Relaxed structures from a DFT study of these cases:
- interstitial O in Mo3Al (Pm-3n)
- off-center O on Al's site in Mo3Al (Pm-3n)
- off-center O on Mo's site in Mo3Al (Pm-3n)

They can include metastable forms and reference structures, such as a clean host or a free molecule. Learned potentials proposed many of the starting structures, and made any amorphous part.

A periodic cell (Al54Mo162O), relaxed in r2SCAN:
217
Lattice="14.8408 0 0 0 14.8408 0 0 0 14.8408" pbc="T T T"
Mo 7.42 1.24 -0.001
Al 4.949 4.946 -0.001
Al 9.892 4.946 -0.001
Mo 2.479 6.189 -0.001
Mo 7.42 6.186 0
Mo 12.361 6.189 -0.001
Mo 2.477 8.659 0
Mo 7.42 8.657 0
Mo 12.364 8.659 0
Al 0 9.874 -0.001
Al 4.949 9.894 0
Al 9.892 9.894 0
Mo 7.42 11.127 -0.001
Mo 0 2.537 1.202
Mo 4.956 2.477 1.239
Mo 9.885 2.477 1.239
Mo 0 7.43 1.238
Mo 4.948 7.422 1.236
Mo 9.893 7.422 1.236
Mo 0 12.299 1.249
Mo 4.955 12.364 1.24
Mo 9.886 12.364 1.24
O 0 0.557 1.306
Mo 6.201 -0.001 2.479
Mo 8.64 -0.001 2.479
Al 2.495 2.498 2.478
Al 7.42 2.481 2.473
Al 12.346 2.498 2.478
Mo 1.237 4.951 2.474
Mo 3.717 4.955 2.472
Mo 6.184 4.952 2.474
Mo 8.657 4.952 2.474
Mo 11.124 4.955 2.472
Mo 13.604 4.951 2.474
Al 2.473 7.423 2.473
Al 7.42 7.422 2.474
Al 12.368 7.423 2.473
Mo 1.24 9.895 2.475
Mo 3.712 9.891 2.474
Mo 6.185 9.891 2.475
Mo 8.656 9.891 2.475
Mo 11.129 9.891 2.474
Mo 13.601 9.895 2.475
Al 2.482 12.366 2.475
Al 7.42 12.361 2.474
Al 12.359 12.366 2.475
Mo 3.762 14.838 2.488
Mo 11.079 14.838 2.488
Mo 1.363 0.001 2.617
Mo 13.477 0.001 2.617
Mo 4.957 2.472 3.715
Mo 9.884 2.472 3.715
Mo 0 7.422 3.712
Mo 4.948 7.421 3.711
Mo 9.893 7.421 3.711
Mo 0 12.365 3.713
Mo 4.955 12.365 3.717
Mo 9.886 12.365 3.717
Mo 0 2.5 3.753
Mo 7.42 3.711 4.949
Al 4.95 4.947 4.947
Al 9.891 4.947 4.947
Al 0 4.959 4.946
Mo 2.478 6.185 4.947
Mo 7.42 6.184 4.947
Mo 12.363 6.185 4.947
Mo 2.475 8.655 4.948
Mo 7.42 8.657 4.949
Mo 12.366 8.655 4.948
Al 0 9.894 4.946
Al 4.948 9.892 4.948
Al 9.893 9.892 4.948
Al 0 0.002 4.972
Al 4.953 -0.001 4.958
Al 9.888 -0.001 4.958
Mo 2.486 1.235 4.956
Mo 7.42 1.237 4.951
Mo 12.355 1.235 4.956
Mo 2.479 3.717 4.953
Mo 12.361 3.717 4.953
Mo 2.476 11.125 4.95
Mo 7.42 11.128 4.95
Mo 12.365 11.125 4.95
Mo 2.489 13.59 4.976
Mo 7.42 13.601 4.951
Mo 12.352 13.59 4.976
Mo 0 2.483 6.195
Mo 4.954 2.476 6.188
Mo 9.887 2.476 6.188
Mo 0 7.425 6.185
Mo 4.947 7.42 6.184
Mo 9.893 7.42 6.184
Mo 0 12.366 6.191
Mo 4.954 12.363 6.188
Mo 9.887 12.363 6.188
Mo 1.245 0 7.414
Mo 6.186 -0.001 7.425
Mo 8.655 -0.001 7.425
Mo 13.596 0 7.414
Al 2.478 2.474 7.423
Al 7.42 2.474 7.424
Al 12.363 2.474 7.423
Mo 1.238 4.946 7.418
Mo 3.712 4.948 7.42
Mo 6.184 4.948 7.421
Mo 8.656 4.948 7.421
Mo 11.129 4.948 7.42
Mo 13.603 4.946 7.418
Al 2.474 7.419 7.419
Al 7.42 7.419 7.421
Al 12.367 7.419 7.419
Mo 1.237 9.891 7.421
Mo 3.712 9.892 7.421
Mo 6.184 9.89 7.422
Mo 8.657 9.89 7.422
Mo 11.129 9.892 7.421
Mo 13.603 9.891 7.421
Al 2.477 12.363 7.428
Al 7.42 12.364 7.425
Al 12.364 12.363 7.428
Mo 3.719 14.839 7.429
Mo 11.122 14.839 7.429
Mo 0 2.48 8.657
Mo 4.949 2.475 8.658
Mo 9.891 2.475 8.658
Mo 0 7.423 8.655
Mo 4.948 7.421 8.657
Mo 9.893 7.421 8.657
Mo 0 12.358 8.655
Mo 4.95 12.365 8.659
Mo 9.891 12.365 8.659
Al 0 0 9.857
Al 4.949 0 9.894
Al 9.892 0 9.894
Mo 2.477 1.239 9.886
Mo 7.42 1.238 9.896
Mo 12.364 1.239 9.886
Mo 2.476 3.715 9.888
Mo 7.42 3.711 9.896
Mo 12.365 3.715 9.888
Al 4.948 4.948 9.893
Al 9.893 4.948 9.893
Al 0 4.951 9.887
Mo 2.475 6.187 9.892
Mo 7.42 6.184 9.894
Mo 12.365 6.187 9.892
Mo 2.474 8.656 9.892
Mo 7.42 8.656 9.893
Mo 12.366 8.656 9.892
Al 0 9.891 9.893
Al 4.948 9.893 9.894
Al 9.893 9.893 9.894
Mo 2.475 11.128 9.893
Mo 7.42 11.129 9.896
Mo 12.366 11.128 9.893
Mo 2.478 13.601 9.887
Mo 7.42 13.603 9.897
Mo 12.363 13.601 9.887
Mo 0 2.48 11.119
Mo 4.95 2.474 11.13
Mo 9.891 2.474 11.13
Mo 0 7.418 11.127
Mo 4.948 7.421 11.13
Mo 9.892 7.421 11.13
Mo 0 12.368 11.122
Mo 4.948 12.366 11.13
Mo 9.893 12.366 11.13
Mo 1.251 0.009 12.304
Mo 13.59 0.009 12.304
Mo 3.72 0.001 12.362
Mo 6.186 0 12.361
Mo 8.654 0 12.361
Mo 11.121 0.001 12.362
Al 2.476 2.482 12.354
Al 7.42 2.476 12.37
Al 12.365 2.482 12.354
Mo 6.185 4.949 12.366
Mo 8.656 4.949 12.366
Mo 1.24 4.956 12.358
Mo 3.712 4.951 12.365
Mo 11.128 4.951 12.365
Mo 13.601 4.956 12.358
Al 2.474 7.423 12.366
Al 7.42 7.421 12.367
Al 12.366 7.423 12.366
Mo 1.238 9.89 12.364
Mo 3.712 9.893 12.366
Mo 6.185 9.893 12.367
Mo 8.656 9.893 12.367
Mo 11.129 9.893 12.366
Mo 13.602 9.89 12.364
Al 2.474 12.367 12.361
Al 7.42 12.365 12.367
Al 12.367 12.367 12.361
Mo 0 2.507 13.586
Mo 4.945 2.473 13.604
Mo 9.896 2.473 13.604
Mo 0 7.426 13.598
Mo 4.947 7.421 13.604
Mo 9.894 7.421 13.604
Mo 0 12.318 13.593
Mo 4.951 12.363 13.603
Mo 9.89 12.363 13.603
Al 0 14.706 14.566
Mo 2.541 1.247 14.812
Mo 12.3 1.247 14.812
Mo 2.475 3.72 14.833
Mo 7.42 3.716 14.838
Mo 12.366 3.72 14.833
Al 0 4.981 14.83
Mo 2.479 11.129 14.837
Mo 12.362 11.129 14.837
Mo 2.502 13.604 14.828
Mo 7.42 13.6 14.837
Mo 12.338 13.604 14.828
Al 4.97 14.835 14.836
Al 9.871 14.835 14.836

A periodic cell (Al54Mo162O), relaxed in r2SCAN:
217
Lattice="14.8408 0 0 0 14.8408 0 0 0 14.8408" pbc="T T T"
Al 4.936 0.005 0.009
Mo 2.428 1.207 0.031
Mo 7.412 1.238 0.001
Mo 2.461 3.707 0.006
Mo 7.408 3.711 -0.001
Al 4.939 4.942 0.002
Mo 2.477 6.182 0.002
Mo 7.413 6.184 0
Mo 2.475 8.652 0.001
Mo 7.421 8.657 0
Al 0 9.874 0.002
Al 4.952 9.89 0.002
Al 9.892 9.899 -0.001
Mo 7.421 11.129 0
Mo 7.414 13.603 -0.001
O 0.45 0.717 1.126
Mo 4.941 2.474 1.241
Mo 9.884 2.48 1.233
Mo 14.783 2.63 1.198
Mo 4.945 7.415 1.238
Mo 9.888 7.427 1.235
Mo 14.838 7.435 1.242
Mo 0.006 12.312 1.242
Mo 4.962 12.36 1.247
Mo 9.899 12.372 1.234
Mo 8.666 0.003 2.475
Mo 11.144 0.008 2.462
Mo 13.613 0.037 2.459
Al 2.5 2.504 2.513
Al 7.419 2.476 2.474
Al 12.353 2.497 2.465
Mo 6.181 4.946 2.475
Mo 1.224 4.957 2.472
Mo 3.709 4.954 2.475
Mo 8.651 4.951 2.472
Mo 11.119 4.964 2.471
Mo 13.585 4.981 2.482
Al 2.472 7.418 2.476
Al 7.418 7.421 2.474
Al 12.362 7.439 2.474
Mo 1.242 9.887 2.48
Mo 3.719 9.879 2.479
Mo 6.19 9.891 2.477
Mo 8.66 9.894 2.474
Mo 11.134 9.903 2.471
Mo 13.605 9.9 2.478
Al 2.501 12.333 2.487
Al 7.434 12.364 2.474
Al 12.386 12.387 2.468
Mo 3.765 14.826 2.509
Mo 6.212 14.837 2.481
Mo 1.378 14.756 2.687
Mo 4.959 2.467 3.72
Mo 9.893 2.477 3.706
Mo 14.839 2.493 3.729
Mo -0.001 7.427 3.715
Mo 4.949 7.416 3.713
Mo 9.891 7.425 3.71
Mo 0.023 12.368 3.718
Mo 4.968 12.359 3.726
Mo 9.905 12.372 3.705
Al 9.903 0.003 4.94
Mo 7.429 1.236 4.95
Mo 12.371 1.243 4.934
Mo 7.423 3.71 4.949
Mo 12.364 3.721 4.943
Al 4.948 4.943 4.949
Al 0 4.957 4.944
Al 9.891 4.951 4.946
Mo 7.419 6.183 4.948
Mo 12.362 6.19 4.947
Mo 7.425 8.656 4.949
Mo 12.368 8.663 4.949
Al 0.003 9.896 4.949
Al 9.898 9.898 4.945
Mo 7.429 11.129 4.949
Mo 12.372 11.134 4.94
Mo 7.433 13.602 4.95
Mo 12.375 13.606 4.937
Al 14.831 0.004 4.971
Mo 2.489 1.222 4.969
Mo 2.474 3.712 4.963
Mo 2.478 6.184 4.951
Mo 2.477 8.65 4.951
Al 4.955 9.886 4.952
Mo 2.485 11.117 4.965
Mo 2.505 13.572 5.002
Al 4.964 14.836 4.969
Mo 0.007 2.481 6.185
Mo 4.954 2.474 6.193
Mo 9.894 2.475 6.179
Mo -0.001 7.424 6.186
Mo 4.948 7.416 6.187
Mo 9.892 7.424 6.183
Mo 0.011 12.366 6.191
Mo 4.965 12.357 6.196
Mo 9.9 12.371 6.18
Mo 8.663 0.001 7.418
Mo 11.132 0 7.409
Mo 13.603 0.002 7.41
Al 2.479 2.471 7.431
Al 7.423 2.474 7.422
Al 12.366 2.475 7.41
Mo 1.237 4.944 7.419
Mo 3.712 4.946 7.423
Mo 6.184 4.947 7.422
Mo 8.656 4.948 7.419
Mo 11.129 4.949 7.417
Mo 13.603 4.947 7.415
Al 2.474 7.416 7.423
Al 7.421 7.419 7.421
Al 12.366 7.421 7.418
Mo 1.24 9.889 7.424
Mo 3.715 9.889 7.426
Mo 6.188 9.89 7.425
Mo 8.66 9.892 7.42
Mo 11.132 9.896 7.419
Mo 13.605 9.894 7.42
Al 2.483 12.359 7.442
Al 7.429 12.365 7.424
Al 12.371 12.368 7.413
Mo 1.249 14.839 7.42
Mo 3.725 14.838 7.441
Mo 6.193 14.838 7.43
Mo 4.95 2.472 8.664
Mo 9.891 2.476 8.652
Mo 14.839 2.479 8.653
Mo 4.948 7.419 8.659
Mo 9.893 7.422 8.656
Mo 14.839 7.423 8.655
Mo 0 12.359 8.655
Mo 4.955 12.365 8.666
Mo 9.896 12.368 8.653
Al 0.003 0 9.859
Al 4.948 -0.001 9.908
Al 9.892 0.002 9.885
Mo 2.475 1.238 9.9
Mo 7.418 1.237 9.895
Mo 12.362 1.24 9.877
Mo 2.472 3.71 9.896
Mo 7.417 3.711 9.895
Mo 12.361 3.716 9.88
Al 4.945 4.946 9.896
Al 9.889 4.949 9.89
Al 14.837 4.952 9.886
Mo 2.473 6.183 9.895
Mo 7.418 6.184 9.894
Mo 12.362 6.188 9.888
Mo 2.475 8.653 9.894
Mo 7.42 8.657 9.894
Mo 12.366 8.659 9.889
Al 0 9.891 9.893
Al 4.948 9.891 9.897
Al 9.893 9.895 9.892
Mo 2.475 11.126 9.896
Mo 7.421 11.13 9.896
Mo 12.366 11.13 9.888
Mo 2.478 13.602 9.898
Mo 7.421 13.604 9.897
Mo 12.363 13.602 9.878
Mo 4.939 2.474 11.136
Mo 9.88 2.476 11.124
Mo 14.83 2.48 11.115
Mo -0.001 7.42 11.125
Mo 4.945 7.418 11.132
Mo 9.889 7.423 11.128
Mo -0.001 12.366 11.12
Mo 4.947 12.365 11.136
Mo 9.891 12.368 11.126
Mo 13.575 0.015 12.287
Al 12.343 2.488 12.345
Mo 1.227 14.836 12.333
Mo 3.703 0.006 12.385
Mo 6.177 -0.001 12.374
Mo 8.647 0.002 12.359
Mo 11.113 0.002 12.356
Al 2.46 2.472 12.381
Al 7.409 2.474 12.369
Mo 3.704 4.944 12.37
Mo 6.178 4.948 12.368
Mo 8.649 4.949 12.364
Mo 1.233 4.956 12.355
Mo 11.12 4.958 12.36
Mo 13.594 4.957 12.356
Al 2.472 7.419 12.368
Al 7.417 7.421 12.367
Al 12.363 7.425 12.362
Mo 1.237 9.888 12.364
Mo 3.711 9.888 12.369
Mo 6.184 9.894 12.368
Mo 8.655 9.894 12.366
Mo 11.128 9.896 12.364
Mo 13.6 9.89 12.361
Al 2.476 12.363 12.358
Al 7.418 12.367 12.368
Al 12.366 12.368 12.359
Mo 4.932 2.469 13.608
Mo 9.88 2.48 13.598
Mo 14.802 2.537 13.569
Mo 4.945 7.417 13.606
Mo 9.89 7.425 13.602
Mo 14.837 7.433 13.595
Mo 0.01 12.306 13.587
Mo 4.946 12.368 13.612
Mo 9.888 12.367 13.597
Al 14.708 14.675 14.588
Al 9.867 0.003 14.835
Mo 12.309 1.256 14.804
Mo 12.358 3.733 14.831
Al 9.881 4.952 14.836
Al 14.834 5.01 14.822
Mo 12.352 6.201 14.839
Mo 12.362 8.664 14.838
Mo 2.481 11.111 14.839
Mo 12.366 11.132 14.836
Mo 2.511 13.557 14.831
Mo 12.329 13.604 14.827

A periodic cell (Al53Mo162O), relaxed in r2SCAN:
216
Lattice="14.8408 0 0 0 14.8408 0 0 0 14.8408" pbc="T T T"
Mo 7.42 1.227 0
Mo 2.438 1.251 0
Mo 12.403 1.251 0
Mo 2.48 3.714 0
Mo 7.42 3.707 0
Mo 12.361 3.714 0
Al 0 4.913 0
Al 4.949 4.948 0
Al 9.892 4.948 0
Mo 2.47 6.179 0
Mo 7.42 6.185 0
Mo 12.371 6.179 0
Mo 2.474 8.658 0
Mo 7.42 8.664 0
Mo 12.367 8.658 0
Al 0 9.883 0
Al 4.943 9.902 0
Al 9.898 9.902 0
Mo 2.463 11.142 0
Mo 7.42 11.146 0
Mo 12.378 11.142 0
Mo 7.42 13.617 0
O 0 13.734 0
Mo 2.234 13.679 0
Mo 12.607 13.679 0
Al 4.885 14.824 0
Al 9.956 14.824 0
Mo 0 2.43 1.226
Mo 4.942 2.469 1.235
Mo 9.899 2.469 1.235
Mo 0 7.417 1.236
Mo 4.946 7.424 1.236
Mo 9.894 7.424 1.236
Mo 4.928 12.375 1.236
Mo 9.913 12.375 1.236
Mo 0 12.27 1.352
Mo 1.225 0.024 2.503
Mo 3.693 0.006 2.481
Mo 6.178 0.003 2.466
Mo 8.663 0.003 2.466
Mo 11.148 0.006 2.481
Mo 13.616 0.024 2.503
Al 2.47 2.481 2.474
Al 7.42 2.472 2.471
Al 12.37 2.481 2.474
Mo 1.235 4.947 2.474
Mo 3.713 4.947 2.474
Mo 6.184 4.947 2.473
Mo 8.657 4.947 2.473
Mo 11.128 4.947 2.474
Mo 13.605 4.947 2.474
Al 2.475 7.415 2.473
Al 7.42 7.425 2.471
Al 12.365 7.415 2.473
Mo 1.239 9.876 2.484
Mo 3.71 9.896 2.477
Mo 6.183 9.901 2.472
Mo 8.658 9.901 2.472
Mo 11.131 9.896 2.477
Mo 13.601 9.876 2.484
Al 2.472 12.37 2.474
Al 7.42 12.376 2.47
Al 12.369 12.37 2.474
Mo 0 2.487 3.711
Mo 4.946 2.473 3.709
Mo 9.895 2.473 3.709
Mo 0 7.408 3.713
Mo 4.948 7.422 3.71
Mo 9.893 7.422 3.71
Mo 4.942 12.371 3.712
Mo 9.899 12.371 3.712
Mo 0 12.343 3.76
Al 0 0.005 4.949
Al 4.946 0.001 4.944
Al 9.895 0.001 4.944
Mo 2.472 1.235 4.947
Mo 7.42 1.237 4.945
Mo 12.369 1.235 4.947
Mo 2.474 3.71 4.947
Mo 7.42 3.711 4.946
Mo 12.367 3.71 4.947
Al 0 4.944 4.949
Al 4.948 4.947 4.947
Al 9.893 4.947 4.947
Mo 2.475 6.181 4.947
Mo 7.42 6.185 4.945
Mo 12.366 6.181 4.947
Mo 7.42 8.66 4.944
Al 4.948 9.895 4.947
Al 9.893 9.895 4.947
Mo 7.42 11.134 4.945
Mo 7.42 13.607 4.945
Mo 2.477 8.653 4.951
Mo 12.364 8.653 4.951
Al 0 9.88 4.954
Mo 2.472 11.126 4.951
Mo 12.368 11.126 4.951
Mo 2.477 13.6 4.956
Mo 12.364 13.6 4.956
Mo 0 2.474 6.184
Mo 4.948 2.474 6.183
Mo 9.893 2.474 6.183
Mo 0 7.414 6.184
Mo 4.949 7.42 6.184
Mo 9.892 7.42 6.184
Mo 0 12.365 6.199
Mo 4.951 12.368 6.182
Mo 9.89 12.368 6.182
Mo 1.236 0.002 7.42
Mo 3.712 0.001 7.42
Mo 6.184 0 7.42
Mo 8.657 0 7.42
Mo 11.129 0.001 7.42
Mo 13.604 0.002 7.42
Al 2.474 2.472 7.42
Al 7.42 2.473 7.42
Al 12.367 2.472 7.42
Mo 1.238 4.944 7.42
Mo 3.711 4.944 7.42
Mo 6.184 4.947 7.42
Mo 8.657 4.947 7.42
Mo 11.13 4.944 7.42
Mo 13.603 4.944 7.42
Al 2.475 7.416 7.42
Al 7.42 7.421 7.42
Al 12.366 7.416 7.42
Mo 1.238 9.889 7.42
Mo 3.712 9.891 7.42
Mo 6.184 9.894 7.42
Mo 8.657 9.894 7.42
Mo 11.129 9.891 7.42
Mo 13.602 9.889 7.42
Al 2.481 12.367 7.42
Al 7.42 12.368 7.42
Al 12.36 12.367 7.42
Mo 0 12.365 8.642
Mo 0 2.474 8.656
Mo 4.948 2.474 8.658
Mo 9.893 2.474 8.658
Mo 0 7.414 8.657
Mo 4.949 7.42 8.657
Mo 9.892 7.42 8.657
Mo 4.951 12.368 8.659
Mo 9.89 12.368 8.659
Al 0 0.005 9.892
Al 4.946 0.001 9.897
Al 9.895 0.001 9.897
Mo 2.472 1.235 9.894
Mo 7.42 1.237 9.896
Mo 12.369 1.235 9.894
Mo 2.474 3.71 9.893
Mo 7.42 3.711 9.895
Mo 12.367 3.71 9.893
Al 0 4.944 9.892
Al 4.948 4.947 9.894
Al 9.893 4.947 9.894
Mo 2.475 6.181 9.894
Mo 7.42 6.185 9.896
Mo 12.366 6.181 9.894
Mo 2.477 8.653 9.89
Mo 7.42 8.66 9.896
Mo 12.364 8.653 9.89
Al 0 9.88 9.887
Al 4.948 9.895 9.894
Al 9.893 9.895 9.894
Mo 2.472 11.126 9.89
Mo 7.42 11.134 9.896
Mo 12.368 11.126 9.89
Mo 2.477 13.6 9.885
Mo 7.42 13.607 9.896
Mo 12.364 13.6 9.885
Mo 0 2.487 11.13
Mo 4.946 2.473 11.132
Mo 9.895 2.473 11.132
Mo 0 7.408 11.128
Mo 4.948 7.422 11.131
Mo 9.893 7.422 11.131
Mo 0 12.343 11.081
Mo 4.942 12.371 11.129
Mo 9.899 12.371 11.129
Mo 1.225 0.024 12.338
Mo 13.616 0.024 12.338
Mo 3.693 0.006 12.359
Mo 6.178 0.003 12.375
Mo 8.663 0.003 12.375
Mo 11.148 0.006 12.359
Al 2.47 2.481 12.366
Al 7.42 2.472 12.37
Al 12.37 2.481 12.366
Mo 1.235 4.947 12.367
Mo 3.713 4.947 12.367
Mo 6.184 4.947 12.368
Mo 8.657 4.947 12.368
Mo 11.128 4.947 12.367
Mo 13.605 4.947 12.367
Al 2.475 7.415 12.368
Al 7.42 7.425 12.37
Al 12.365 7.415 12.368
Mo 1.239 9.876 12.356
Mo 3.71 9.896 12.364
Mo 6.183 9.901 12.369
Mo 8.658 9.901 12.369
Mo 11.131 9.896 12.364
Mo 13.601 9.876 12.356
Al 2.472 12.37 12.367
Al 7.42 12.376 12.371
Al 12.369 12.37 12.367
Mo 0 12.27 13.488
Mo 0 2.43 13.615
Mo 4.942 2.469 13.605
Mo 9.899 2.469 13.605
Mo 0 7.417 13.604
Mo 4.946 7.424 13.605
Mo 9.894 7.424 13.605
Mo 4.928 12.375 13.605
Mo 9.913 12.375 13.605

A periodic cell (Al53Mo162O), relaxed in r2SCAN:
216
Lattice="14.8408 0 0 0 14.8408 0 0 0 14.8408" pbc="T T T"
Mo 12.346 1.223 0.002
Mo 2.489 3.711 0.001
Mo 7.424 3.707 -0.001
Mo 12.374 3.697 0.012
Al 4.952 4.949 0
Al 9.902 4.939 0.001
Mo 2.475 6.188 0.004
Mo 7.426 6.182 0
Mo 12.375 6.183 0.005
Al 9.894 9.891 -0.001
Mo 7.421 11.131 -0.001
O 0.459 0.884 0.347
Mo 4.952 2.477 1.23
Mo 9.9 2.467 1.239
Mo -0.001 7.423 1.235
Mo 4.946 7.422 1.236
Mo 9.894 7.42 1.237
Mo 4.946 12.368 1.231
Mo 9.887 12.364 1.235
Mo 14.834 12.395 1.216
Mo 0.011 2.575 1.337
Mo 1.2 0.032 2.363
Mo 3.695 0.006 2.469
Mo 6.18 0.002 2.468
Mo 11.118 0.003 2.486
Al 2.503 2.497 2.491
Al 7.425 2.473 2.472
Al 12.369 2.485 2.483
Mo 6.183 4.947 2.475
Mo 8.657 4.948 2.475
Mo 1.233 4.959 2.481
Mo 3.713 4.958 2.474
Mo 11.126 4.953 2.477
Mo 13.593 4.977 2.488
Al 2.472 7.433 2.476
Al 7.42 7.422 2.472
Al 12.366 7.435 2.474
Mo 1.236 9.905 2.469
Mo 3.709 9.901 2.471
Mo 6.182 9.895 2.472
Mo 8.656 9.895 2.472
Mo 11.128 9.897 2.472
Mo 13.604 9.904 2.47
Al 2.465 12.388 2.464
Al 7.416 12.368 2.472
Al 12.362 12.369 2.466
Mo 8.652 14.839 2.47
Mo 13.562 14.837 2.46
Mo 4.951 2.475 3.71
Mo 9.892 2.474 3.714
Mo -0.001 7.435 3.715
Mo 4.946 7.422 3.711
Mo 9.894 7.422 3.711
Mo 0.002 12.375 3.691
Mo 4.94 12.369 3.705
Mo 9.89 12.368 3.709
Mo 14.838 2.505 3.75
Al 0.009 0.004 4.901
Al 4.943 0.001 4.94
Mo 2.473 1.238 4.942
Mo 7.417 1.236 4.946
Mo 7.419 3.711 4.948
Al 4.947 4.949 4.949
Mo 7.42 6.185 4.946
Mo 2.472 8.663 4.947
Mo 7.419 8.658 4.946
Mo 12.367 8.663 4.949
Al 4.946 9.896 4.945
Al 9.893 9.895 4.946
Al 14.839 9.907 4.943
Mo 2.472 11.135 4.937
Mo 7.418 11.132 4.945
Mo 12.366 11.136 4.941
Mo 2.469 13.607 4.935
Mo 7.416 13.605 4.945
Mo 12.372 13.611 4.937
Al 9.891 0 4.95
Mo 12.366 1.241 4.951
Mo 2.471 3.717 4.956
Mo 12.366 3.718 4.955
Al 9.892 4.948 4.95
Al -0.001 4.963 4.957
Mo 2.475 6.189 4.952
Mo 12.364 6.19 4.954
Mo 4.946 2.473 6.181
Mo 9.893 2.474 6.186
Mo 14.839 2.474 6.203
Mo -0.001 7.428 6.187
Mo 4.946 7.422 6.184
Mo 9.893 7.422 6.185
Mo 4.944 12.369 6.179
Mo 9.894 12.368 6.182
Mo 14.838 12.378 6.175
Mo 1.23 -0.001 7.414
Mo 6.18 0 7.417
Mo 8.657 -0.001 7.421
Mo 11.132 -0.001 7.42
Al 2.475 2.472 7.424
Al 7.421 2.472 7.42
Al 12.365 2.473 7.426
Mo 1.236 4.948 7.427
Mo 3.71 4.947 7.423
Mo 6.184 4.946 7.421
Mo 8.657 4.947 7.422
Mo 11.13 4.948 7.425
Mo 13.603 4.949 7.427
Al 2.473 7.422 7.423
Al 7.42 7.42 7.42
Al 12.367 7.422 7.424
Mo 1.235 9.895 7.417
Mo 3.708 9.896 7.418
Mo 6.183 9.894 7.418
Mo 8.657 9.895 7.419
Mo 11.13 9.895 7.419
Mo 13.603 9.896 7.419
Al 2.469 12.368 7.415
Al 7.419 12.368 7.418
Al 12.367 12.368 7.417
Mo 3.706 14.839 7.411
Mo 13.609 14.838 7.412
Mo 0 2.468 8.664
Mo 4.949 2.472 8.657
Mo 9.895 2.471 8.659
Mo 0 7.419 8.661
Mo 4.947 7.419 8.657
Mo 9.894 7.419 8.659
Mo 4.945 12.365 8.652
Mo 9.894 12.366 8.655
Mo 14.839 12.364 8.654
Mo 2.472 1.234 9.894
Mo 7.422 1.234 9.892
Mo 12.37 1.232 9.892
Mo 2.475 3.706 9.899
Mo 7.422 3.708 9.894
Mo 12.369 3.705 9.901
Al 0.001 4.941 9.899
Al 4.948 4.946 9.894
Al 9.896 4.944 9.897
Mo 2.473 6.179 9.896
Mo 7.423 6.181 9.894
Mo 12.37 6.179 9.899
Mo 2.473 8.654 9.894
Mo 7.421 8.656 9.894
Mo 12.368 8.654 9.895
Al 0 9.889 9.892
Al 4.946 9.892 9.891
Al 9.894 9.892 9.893
Mo 2.472 11.126 9.888
Mo 7.421 11.129 9.891
Mo 12.367 11.127 9.892
Mo 2.471 13.602 9.892
Mo 7.421 13.603 9.892
Mo 12.368 13.601 9.893
Al 4.945 14.838 9.891
Al 9.896 14.838 9.893
Al 14.836 14.832 9.908
Mo 0.008 2.468 11.137
Mo 4.95 2.471 11.127
Mo 9.902 2.468 11.132
Mo 0 7.413 11.135
Mo 4.947 7.418 11.131
Mo 9.896 7.417 11.132
Mo -0.001 12.351 11.132
Mo 4.948 12.363 11.125
Mo 9.894 12.365 11.128
Mo 6.187 -0.001 12.368
Al 2.483 2.462 12.376
Al 7.433 2.47 12.366
Al 12.388 2.461 12.374
Mo 1.238 4.933 12.372
Mo 3.714 4.939 12.367
Mo 6.186 4.944 12.366
Mo 8.661 4.945 12.369
Mo 11.134 4.936 12.371
Mo 13.607 4.935 12.372
Al 2.474 7.413 12.368
Al 7.421 7.418 12.367
Al 12.369 7.415 12.371
Mo 1.236 9.884 12.364
Mo 3.713 9.887 12.364
Mo 6.185 9.891 12.364
Mo 8.658 9.891 12.366
Mo 11.129 9.89 12.366
Mo 13.604 9.889 12.365
Al 2.474 12.351 12.355
Al 7.421 12.365 12.365
Al 12.367 12.36 12.367
Mo 1.234 14.813 12.351
Mo 3.709 14.833 12.362
Mo 8.663 14.835 12.366
Mo 11.14 14.836 12.357
Mo 13.618 14.815 12.396
Mo 0.02 2.389 13.605
Mo 4.961 2.481 13.596
Mo 9.909 2.464 13.606
Mo 0 7.415 13.609
Mo 4.948 7.419 13.604
Mo 9.896 7.417 13.605
Mo 0 12.411 13.612
Mo 4.947 12.368 13.599
Mo 9.892 12.363 13.603
Al 4.932 0.008 14.838
Mo 2.436 1.197 14.835
Mo 7.423 1.232 14.839
Al 0.005 4.934 14.829
Mo 2.47 8.658 14.838
Mo 7.422 8.656 14.839
Mo 12.369 8.663 14.839
Al 4.95 9.892 14.838
Al 14.837 9.921 14.835
Mo 2.482 11.123 14.837
Mo 12.358 11.14 14.839
Mo 2.497 13.567 14.814
Mo 7.418 13.606 14.837
Mo 12.406 13.622 14.839
Al 9.91 14.829 14.838
